Relaxed structures: Pm-3m HfIr3(100) on Pmn21 Cu2MgSiS4(010)

6 cells of HfIr3(100) on 2 of Cu2MgSiS4(010), with [010] along [100]; the film is strained by +4.5% and −4.4% in the plane and +0.5% along its normal. The learned potential PET-MAD placed the film on the substrate, for up to three pairs of terminations. DFT then relaxed up to 6 Å on each side of the interface, with the rest of the substrate held and the rest of the film rigid, and the same atoms of each slab alone.

The interface (24 Cu, 18 Hf, 54 Ir, 12 Mg, 48 S and 12 Si atoms), relaxed in r2SCAN+rVV10:
168
Lattice="0 7.5068 0 -12.3078 0 0 0 0 43.2" pbc="T T F"
S -11.566 1.722 7.065
S -5.412 1.722 7.065
S -11.565 5.784 7.067
S -5.412 5.784 7.067
Cu -9.486 1.859 7.783
Cu -3.332 1.859 7.783
Cu -9.486 5.642 7.788
Cu -3.332 5.642 7.788
S -8.265 7.505 7.973
S -2.111 7.505 7.973
Si -12.256 0 8.101
Si -6.102 0 8.101
Mg -12.175 3.753 8.297
Mg -6.021 3.753 8.297
S -8.511 3.752 8.45
S -2.358 3.752 8.45
S -11.631 0.004 10.178
S -5.477 0.004 10.178
Mg -9.168 0.002 10.277
Mg -3.014 0.002 10.277
Si -9.186 3.755 10.488
Si -3.032 3.755 10.488
S -11.319 3.755 10.591
S -5.166 3.755 10.591
Cu -12.298 1.832 11.356
Cu -6.144 1.832 11.356
Cu -12.299 5.68 11.354
Cu -6.145 5.68 11.354
S -8.417 2.024 11.482
S -2.263 2.024 11.482
S -8.418 5.487 11.481
S -2.264 5.487 11.481
S -11.506 1.72 13.526
S -5.353 1.72 13.526
S -11.506 5.787 13.526
S -5.353 5.787 13.526
Cu -9.239 1.895 13.629
Cu -3.085 1.895 13.629
Cu -9.239 5.612 13.629
Cu -3.085 5.612 13.629
S -8.243 0 14.443
S -2.09 0 14.443
Si -12.261 0 14.55
Si -6.107 0 14.55
Mg -12.248 3.753 14.694
Mg -6.094 3.753 14.694
S -8.546 3.753 14.789
S -2.392 3.753 14.789
S -11.623 0 16.59
S -5.469 0 16.59
Mg -9.171 0 16.685
Mg -3.017 0 16.685
Si -9.184 3.753 16.829
Si -3.03 3.753 16.829
S -11.32 3.753 16.936
S -5.167 3.753 16.936
Cu -6.162 1.858 17.75
Cu -0.008 1.858 17.75
Cu -6.162 5.648 17.75
Cu -0.008 5.648 17.75
S -8.43 2.034 17.852
S -2.276 2.034 17.852
S -8.43 5.473 17.852
S -2.276 5.473 17.852
S -11.537 1.697 19.89
S -5.352 1.719 19.905
S -11.537 5.828 19.891
S -5.353 5.81 19.907
Cu -3.076 1.778 20.002
Cu -9.27 1.918 20.009
Cu -9.27 5.601 20.009
Cu -3.077 5.745 20.001
S -8.269 0.006 20.797
Si -6.125 0.012 20.93
Mg -12.293 3.763 20.931
Si -0.028 0.01 20.965
Mg -6.116 3.764 21.013
S -2.435 3.763 21.014
S -2.168 0.008 21.099
S -8.546 3.76 21.203
S -11.614 0.018 22.972
Mg -9.167 0.018 23.026
S -5.593 0.023 23.016
Si -3.044 3.769 23.03
S -11.347 3.772 23.143
Si -9.225 3.77 23.246
S -5.176 3.778 23.263
Mg -3.222 0.013 23.654
Cu -12.22 1.881 24.228
S -2.176 2.156 24.166
S -2.171 5.379 24.169
Cu -12.215 5.667 24.23
Cu -5.488 1.84 24.443
Cu -5.487 5.718 24.443
S -8.536 1.999 24.461
S -8.529 5.544 24.454
Ir -3.218 1.777 26.257
Hf -1.098 3.78 26.288
Ir -3.217 5.784 26.256
Hf -5.296 0.026 26.444
Hf -1.002 0.026 26.425
Ir -7.232 1.947 26.38
Hf -5.142 3.78 26.365
Ir -7.233 5.613 26.379
Hf -9.289 0.026 26.458
Ir -11.359 1.892 26.532
Hf -9.349 3.781 26.481
Ir -11.359 5.669 26.535
Ir -3.142 3.78 28.2
Ir -7.264 0.026 28.32
Ir -3.159 0.027 28.303
Ir -5.198 1.921 28.318
Ir -1.115 1.925 28.301
Ir -7.247 3.78 28.347
Ir -5.198 5.639 28.318
Ir -1.116 5.635 28.302
Ir -11.337 0.027 28.403
Ir -9.289 1.899 28.359
Ir -11.364 3.78 28.373
Ir -9.288 5.662 28.359
Hf -9.281 0.027 30.342
Hf -5.187 0.027 30.301
Hf -1.131 0.027 30.303
Ir -11.366 1.903 30.344
Ir -7.238 1.907 30.337
Ir -3.145 1.912 30.298
Hf -9.29 3.781 30.33
Hf -5.185 3.781 30.308
Hf -1.126 3.781 30.316
Ir -3.145 5.649 30.298
Ir -11.366 5.657 30.344
Ir -7.239 5.654 30.338
Ir -11.352 0.026 32.288
Ir -7.249 0.026 32.288
Ir -3.146 0.026 32.288
Ir -9.299 1.905 32.267
Ir -5.197 1.905 32.267
Ir -1.094 1.905 32.267
Ir -11.352 3.78 32.288
Ir -7.249 3.78 32.288
Ir -3.146 3.78 32.288
Ir -9.299 5.658 32.267
Ir -5.197 5.658 32.267
Ir -1.094 5.658 32.267
Hf -9.3 0.03 34.236
Hf -5.198 0.03 34.236
Hf -1.095 0.03 34.236
Hf -9.3 3.783 34.236
Hf -5.198 3.783 34.236
Hf -1.095 3.783 34.236
Ir -11.353 1.903 34.267
Ir -7.251 1.903 34.267
Ir -3.148 1.903 34.267
Ir -11.353 5.657 34.267
Ir -7.251 5.657 34.267
Ir -3.148 5.657 34.267
Ir -11.35 0.023 36.138
Ir -7.247 0.023 36.138
Ir -3.144 0.023 36.138
Ir -9.301 1.909 36.123
Ir -5.199 1.909 36.123
Ir -1.096 1.909 36.123
Ir -11.35 3.776 36.138
Ir -7.247 3.776 36.138
Ir -3.144 3.776 36.138
Ir -9.301 5.662 36.123
Ir -5.199 5.662 36.123
Ir -1.096 5.662 36.123

The strained slab of Pm-3m HfIr3(100) alone (18 Hf and 54 Ir atoms), relaxed in r2SCAN+rVV10:
72
Lattice="0 7.5068 0 -12.3078 0 0 0 0 23.04" pbc="T T F"
Hf -9.379 0.045 6.689
Hf -5.277 0.045 6.689
Hf -1.173 0.045 6.689
Ir -11.43 1.921 6.71
Ir -7.327 1.921 6.71
Ir -3.224 1.921 6.71
Hf -9.379 3.799 6.689
Hf -5.276 3.798 6.689
Hf -1.174 3.798 6.689
Ir -11.43 5.674 6.71
Ir -7.327 5.674 6.709
Ir -3.224 5.675 6.71
Ir -11.43 0.044 8.601
Ir -7.327 0.044 8.602
Ir -3.225 0.044 8.602
Ir -9.378 1.921 8.61
Ir -5.276 1.921 8.61
Ir -1.173 1.921 8.61
Ir -11.43 3.798 8.602
Ir -7.327 3.798 8.602
Ir -3.225 3.798 8.602
Ir -9.378 5.675 8.61
Ir -5.276 5.675 8.61
Ir -1.173 5.675 8.61
Hf -9.379 0.045 10.588
Hf -5.276 0.045 10.588
Hf -1.173 0.045 10.588
Ir -11.43 1.921 10.588
Ir -7.327 1.921 10.588
Ir -3.224 1.921 10.588
Hf -9.379 3.798 10.588
Hf -5.276 3.798 10.588
Hf -1.173 3.798 10.588
Ir -11.43 5.674 10.588
Ir -7.327 5.674 10.588
Ir -3.224 5.674 10.588
Ir -9.378 1.922 12.53
Ir -5.275 1.922 12.53
Ir -1.173 1.922 12.53
Ir -9.378 5.676 12.53
Ir -5.275 5.676 12.53
Ir -1.173 5.676 12.53
Ir -11.43 0.043 12.551
Ir -7.327 0.043 12.551
Ir -3.225 0.043 12.551
Ir -11.43 3.797 12.551
Ir -7.327 3.797 12.551
Ir -3.225 3.797 12.551
Hf -9.379 0.047 14.499
Hf -5.276 0.047 14.499
Hf -1.174 0.047 14.499
Ir -11.432 1.921 14.53
Ir -7.329 1.921 14.53
Ir -3.226 1.921 14.53
Hf -9.379 3.8 14.499
Hf -5.276 3.8 14.499
Hf -1.174 3.8 14.499
Ir -11.432 5.674 14.53
Ir -7.329 5.674 14.53
Ir -3.226 5.674 14.53
Ir -11.428 0.04 16.401
Ir -7.325 0.04 16.401
Ir -3.223 0.04 16.401
Ir -9.38 1.926 16.387
Ir -5.277 1.926 16.387
Ir -1.175 1.926 16.387
Ir -11.428 3.793 16.401
Ir -7.325 3.793 16.401
Ir -3.223 3.793 16.401
Ir -9.38 5.679 16.387
Ir -5.277 5.679 16.387
Ir -1.175 5.679 16.387

The interface (24 Cu, 18 Hf, 54 Ir, 12 Mg, 48 S and 12 Si atoms), relaxed in r2SCAN+rVV10:
168
Lattice="0 7.5068 0 -12.3078 0 0 0 0 43.2" pbc="T T F"
S -11.566 1.722 7.154
S -5.412 1.722 7.154
S -11.565 5.784 7.156
S -5.412 5.784 7.156
Cu -9.486 1.859 7.872
Cu -3.332 1.859 7.872
Cu -9.486 5.642 7.877
Cu -3.332 5.642 7.877
S -8.265 7.505 8.062
S -2.111 7.505 8.062
Si -12.256 0 8.19
Si -6.102 0 8.19
Mg -12.175 3.753 8.386
Mg -6.021 3.753 8.386
S -8.511 3.752 8.539
S -2.358 3.752 8.539
S -11.631 0.004 10.267
S -5.477 0.004 10.267
Mg -9.168 0.002 10.365
Mg -3.014 0.002 10.365
Si -9.186 3.755 10.577
Si -3.032 3.755 10.577
S -11.319 3.755 10.68
S -5.166 3.755 10.68
Cu -12.298 1.832 11.445
Cu -6.144 1.832 11.445
Cu -12.299 5.68 11.443
Cu -6.145 5.68 11.443
S -8.417 2.024 11.571
S -2.263 2.024 11.571
S -8.418 5.487 11.57
S -2.264 5.487 11.57
S -11.506 1.72 13.615
S -5.353 1.72 13.615
S -11.506 5.787 13.615
S -5.353 5.787 13.615
Cu -9.239 1.895 13.718
Cu -3.085 1.895 13.718
Cu -9.239 5.612 13.718
Cu -3.085 5.612 13.718
S -8.243 0 14.532
S -2.09 0 14.532
Si -12.261 0 14.639
Si -6.107 0 14.639
Mg -12.248 3.753 14.783
Mg -6.094 3.753 14.783
S -8.546 3.753 14.878
S -2.392 3.753 14.878
S -11.623 0 16.679
S -5.469 0 16.679
Mg -9.171 0 16.774
Mg -3.017 0 16.774
Si -9.184 3.753 16.918
Si -3.03 3.753 16.918
S -11.32 3.753 17.024
S -5.167 3.753 17.024
Cu -6.162 1.858 17.839
Cu -0.008 1.858 17.839
Cu -6.162 5.648 17.839
Cu -0.008 5.648 17.839
S -8.43 2.034 17.941
S -2.276 2.034 17.941
S -8.43 5.473 17.941
S -2.276 5.473 17.941
S -5.329 1.826 19.919
S -11.494 1.606 20.006
S -11.498 5.613 19.966
S -5.296 5.938 19.964
Cu -9.236 1.811 20.098
Cu -3.026 1.942 20.148
Cu -9.205 5.596 20.117
Cu -3.043 5.459 20.184
S -2.056 7.449 20.847
Si -6.093 0.144 20.985
Si -12.232 7.346 20.977
S -8.236 7.477 21.033
Mg -6.031 3.877 21.06
Mg -0.109 3.617 21.155
S -8.469 3.683 21.195
S -2.522 3.692 21.569
S -5.329 0.642 22.94
S -11.542 7.011 22.986
Mg -2.963 0.088 23.088
S -11.158 3.195 23.241
Si -9.046 3.606 23.242
S -5.293 4.595 23.265
Mg -9.149 7.413 23.359
Si -3.292 3.878 23.735
S -1.912 1.853 24.316
S -8.29 5.358 24.3
Cu -11.534 1.207 24.449
S -8.131 1.943 24.356
Cu -5.444 2.632 24.357
S -2.181 5.65 24.372
Cu -11.478 5.037 24.463
Cu -5.37 6.592 24.496
Ir -3.266 2.958 25.962
Ir -9.49 1.113 26.129
Ir -7.285 3 26.234
Ir -9.503 4.884 26.228
Ir -1.037 4.897 26.22
Ir -7.306 6.685 26.244
Ir -3.244 6.742 26.17
Ir -5.243 1.028 26.287
Ir -1.042 1.1 26.276
Ir -11.407 2.997 26.276
Ir -5.224 4.768 26.258
Ir -11.401 6.756 26.31
Ir -3.212 1.037 28.148
Ir -7.277 1.056 28.121
Ir -3.23 4.787 28.093
Ir -11.408 1.098 28.207
Hf -9.358 2.946 28.163
Hf -5.23 2.912 28.208
Hf -1.156 2.962 28.172
Ir -11.412 4.842 28.211
Ir -7.29 4.808 28.154
Hf -9.351 6.721 28.178
Hf -5.255 6.655 28.201
Hf -1.169 6.69 28.195
Ir -5.255 1.055 30.149
Ir -1.171 1.077 30.144
Ir -7.305 2.939 30.14
Ir -3.2 2.953 30.138
Ir -9.336 4.825 30.14
Ir -5.257 4.806 30.148
Ir -11.404 6.707 30.148
Ir -7.307 6.705 30.147
Ir -3.204 6.685 30.14
Ir -9.341 1.08 30.152
Ir -11.408 2.958 30.156
Ir -1.171 4.822 30.155
Ir -11.407 1.069 32.119
Ir -7.305 1.069 32.119
Ir -3.202 1.069 32.119
Hf -9.36 2.947 32.084
Hf -5.257 2.947 32.084
Hf -1.155 2.947 32.084
Ir -11.407 4.823 32.119
Ir -7.305 4.823 32.119
Ir -3.202 4.823 32.119
Hf -9.36 6.7 32.084
Hf -5.257 6.7 32.084
Hf -1.155 6.7 32.084
Ir -9.35 1.068 34.08
Ir -5.247 1.068 34.08
Ir -1.144 1.068 34.08
Ir -11.403 2.945 34.12
Ir -7.3 2.945 34.12
Ir -3.198 2.945 34.12
Ir -9.35 4.821 34.08
Ir -5.247 4.821 34.08
Ir -1.144 4.821 34.08
Ir -11.403 6.698 34.12
Ir -7.3 6.698 34.12
Ir -3.198 6.698 34.12
Ir -11.404 1.066 36.023
Ir -7.301 1.066 36.023
Ir -3.198 1.066 36.023
Hf -9.355 2.946 36.028
Hf -5.252 2.946 36.028
Hf -1.149 2.946 36.028
Ir -11.404 4.819 36.023
Ir -7.301 4.819 36.023
Ir -3.198 4.819 36.023
Hf -9.355 6.699 36.028
Hf -5.252 6.699 36.028
Hf -1.149 6.699 36.028

The strained slab of Pm-3m HfIr3(100) alone (18 Hf and 54 Ir atoms), relaxed in r2SCAN+rVV10:
72
Lattice="0 7.5068 0 -12.3078 0 0 0 0 23.04" pbc="T T F"
Ir -9.387 1.036 6.648
Ir -5.285 1.036 6.648
Ir -1.182 1.036 6.648
Ir -9.387 4.79 6.648
Ir -5.285 4.79 6.648
Ir -1.182 4.79 6.648
Ir -11.438 2.902 6.652
Ir -7.335 2.902 6.652
Ir -3.233 2.902 6.652
Ir -11.438 6.656 6.652
Ir -7.335 6.656 6.652
Ir -3.233 6.656 6.652
Ir -11.439 1.031 8.543
Ir -7.336 1.031 8.543
Ir -3.233 1.031 8.543
Hf -9.387 2.909 8.542
Hf -5.285 2.909 8.542
Hf -1.182 2.909 8.542
Ir -11.439 4.784 8.543
Ir -7.336 4.784 8.543
Ir -3.233 4.784 8.543
Hf -9.387 6.662 8.542
Hf -5.285 6.662 8.542
Hf -1.182 6.662 8.542
Ir -9.387 1.031 10.525
Ir -5.285 1.031 10.525
Ir -1.182 1.031 10.525
Ir -11.439 2.907 10.523
Ir -7.336 2.907 10.523
Ir -3.234 2.907 10.523
Ir -9.387 4.785 10.525
Ir -5.285 4.785 10.525
Ir -1.182 4.785 10.525
Ir -11.439 6.66 10.523
Ir -7.336 6.66 10.523
Ir -3.234 6.66 10.523
Ir -11.438 1.031 12.493
Ir -7.335 1.031 12.493
Ir -3.233 1.031 12.493
Hf -9.39 2.908 12.457
Hf -5.287 2.908 12.457
Hf -1.185 2.908 12.457
Ir -11.438 4.784 12.493
Ir -7.335 4.784 12.493
Ir -3.233 4.784 12.493
Hf -9.39 6.662 12.457
Hf -5.287 6.662 12.457
Hf -1.185 6.662 12.457
Ir -9.38 1.029 14.454
Ir -5.277 1.029 14.454
Ir -1.175 1.029 14.454
Ir -11.433 2.906 14.493
Ir -7.331 2.906 14.493
Ir -3.228 2.906 14.493
Ir -9.38 4.783 14.454
Ir -5.277 4.783 14.454
Ir -1.175 4.783 14.454
Ir -11.433 6.66 14.493
Ir -7.331 6.66 14.493
Ir -3.228 6.66 14.493
Ir -11.434 1.027 16.396
Ir -7.331 1.027 16.396
Ir -3.229 1.027 16.396
Hf -9.385 2.907 16.401
Hf -5.282 2.907 16.401
Hf -1.18 2.907 16.401
Ir -11.434 4.78 16.396
Ir -7.331 4.78 16.396
Ir -3.229 4.78 16.396
Hf -9.385 6.66 16.401
Hf -5.282 6.66 16.401
Hf -1.18 6.66 16.401
